Relaxed structures: P213 ZrOS(110) on R-3m SrCN2(01-12)

1 cell of ZrOS(110) on 2 of SrCN2(01-12), with [001] along [01-1-1]; the film is strained by −2.1% and −3.1% in the plane and +2.8% along its normal. The learned potential PET-MAD placed the film on the substrate, for up to three pairs of terminations. DFT then relaxed up to 6 Å on each side of the interface, with the rest of the substrate held and the rest of the film rigid, and the same atoms of each slab alone.

The interface (12 C, 24 N, 20 O, 20 S, 12 Sr and 20 Zr atoms), relaxed in r2SCAN+rVV10:
108
Lattice="0 5.533 0 -7.9044 0 0 0 0 51.2" pbc="T T F"
N -7.903 2.302 6.652
N -3.95 2.302 6.652
C -7.902 1.136 7.005
C -3.95 1.136 7.005
Sr -5.925 3.843 7.049
Sr -1.973 3.843 7.049
N -7.901 5.491 7.388
N -3.949 5.491 7.388
N -5.929 3.756 9.613
N -1.977 3.756 9.613
Sr -3.952 5.396 10.049
Sr 0.001 5.396 10.049
C -5.929 2.625 10.088
C -1.977 2.625 10.088
N -5.929 1.496 10.568
N -1.977 1.496 10.568
N -3.952 5.188 12.682
N 0 5.188 12.682
Sr -5.928 1.298 13.19
Sr -1.976 1.298 13.19
C -3.952 4.065 13.19
C 0 4.065 13.19
N -3.952 2.942 13.698
N 0 2.942 13.698
N -5.928 1.066 15.8
N -1.976 1.066 15.8
Sr -3.952 2.71 16.308
Sr 0 2.71 16.308
C -5.928 5.476 16.308
C -1.976 5.476 16.308
N -5.928 4.354 16.816
N -1.976 4.354 16.816
N -7.891 2.516 18.926
N -3.966 2.479 18.926
C -0.001 1.4 19.445
Sr -5.908 4.2 19.409
Sr -1.998 4.157 19.434
C -3.952 1.4 19.522
N -0.014 0.28 19.957
N -3.941 0.317 20.111
N -1.961 3.726 21.946
N -5.958 3.822 21.934
C -1.855 2.666 22.544
C -6.124 2.766 22.511
Sr -0.049 5.425 22.538
Sr -3.889 0.008 22.805
N -1.772 1.607 23.178
N -6.287 1.726 23.176
S -4.014 3.106 24.523
S -0.546 3.948 25.053
O -3.255 0.304 25.191
Zr -6.404 2.52 25.293
Zr -1.976 1.763 25.608
O -7.84 1.138 25.735
O -5.904 4.162 26.422
Zr -3.878 4.572 26.611
O -2.652 2.994 27.154
S -5.251 1.305 27.275
Zr -7.351 5.327 27.263
S -1.922 0.304 27.871
S -7.847 3.052 28.565
Zr -2.48 2.561 29.194
O -7.121 0.251 29.291
S -4.572 4.034 29.252
Zr -5.861 1.774 29.874
O -3.87 1.288 30.051
O -1.948 4.052 30.553
Zr -7.861 4.544 30.747
O -6.614 3.015 31.325
S -1.247 1.262 31.359
Zr -3.341 5.323 31.383
S -5.878 0.299 32.012
S -3.896 3.07 32.732
O -3.161 0.253 33.42
Zr -6.427 2.557 33.361
S -0.616 4.029 33.387
Zr -1.911 1.776 33.999
O -7.822 1.288 34.198
O -5.9 4.052 34.7
Zr -3.908 4.544 34.894
S -5.199 1.262 35.506
O -2.662 3.015 35.472
Zr -7.293 5.323 35.53
S -1.926 0.299 36.16
S -7.848 3.07 36.879
Zr -2.475 2.557 37.508
S -4.568 4.029 37.534
O -7.113 0.253 37.567
Zr -5.863 1.776 38.147
O -3.87 1.288 38.345
O -1.948 4.052 38.847
Zr -7.861 4.544 39.041
O -6.591 3.024 39.598
S -1.234 1.264 39.667
Zr -3.313 5.345 39.706
S -5.861 0.275 40.353
S -3.881 3.055 41.009
Zr -6.373 2.559 41.606
S -0.58 4.021 41.628
O -3.146 0.24 41.778
Zr -1.94 1.787 42.435
O -7.776 1.372 42.493
O -5.897 3.794 43.16
Zr -3.878 4.492 43.202
Zr -7.3 5.306 43.576
O -2.766 2.985 43.739
S -5.254 0.911 44.263
S -1.664 0.172 44.541

The strained slab of P213 ZrOS(110) alone (20 O, 20 S and 20 Zr atoms), relaxed in r2SCAN+rVV10:
60
Lattice="0 5.533 0 -7.9044 0 0 0 0 33.6" pbc="T T F"
S -4.155 2.943 6.731
S -0.563 3.681 6.937
O -3.04 0.225 7.515
Zr -6.423 2.571 7.666
Zr -1.944 1.753 8.03
O -7.828 1.068 8.122
O -5.958 4.15 8.767
Zr -3.878 4.57 8.808
O -2.656 3.028 9.466
S -5.219 1.276 9.62
Zr -7.339 5.357 9.659
S -1.932 0.301 10.247
S -7.857 3.059 10.895
Zr -2.497 2.58 11.53
S -4.577 4.038 11.578
O -7.12 0.273 11.663
Zr -5.846 1.792 12.224
O -3.873 1.296 12.403
O -1.95 4.06 12.905
Zr -7.864 4.551 13.098
S -1.25 1.27 13.711
O -6.617 3.022 13.677
Zr -3.344 5.331 13.735
S -5.881 0.306 14.364
S -3.899 3.077 15.084
Zr -6.43 2.564 15.713
S -0.619 4.037 15.739
O -3.164 0.261 15.772
Zr -1.914 1.784 16.351
O -7.825 1.296 16.55
O -5.903 4.06 17.052
Zr -3.911 4.551 17.246
O -2.665 3.022 17.824
S -5.202 1.27 17.858
Zr -7.296 5.331 17.882
S -1.929 0.306 18.511
S -7.851 3.077 19.231
O -7.116 0.261 19.919
Zr -2.478 2.564 19.86
S -4.571 4.037 19.886
Zr -5.866 1.784 20.498
O -3.873 1.296 20.697
O -1.95 4.06 21.199
Zr -7.864 4.551 21.393
O -6.594 3.031 21.95
S -1.237 1.272 22.019
Zr -3.316 5.353 22.058
S -5.864 0.283 22.705
S -3.884 3.062 23.361
Zr -6.376 2.567 23.958
S -0.583 4.029 23.98
O -3.149 0.247 24.129
O -7.779 1.379 24.845
Zr -1.943 1.795 24.787
O -5.9 3.801 25.512
Zr -3.881 4.5 25.554
Zr -7.303 5.314 25.927
O -2.769 2.992 26.091
S -5.257 0.919 26.615
S -1.667 0.18 26.892
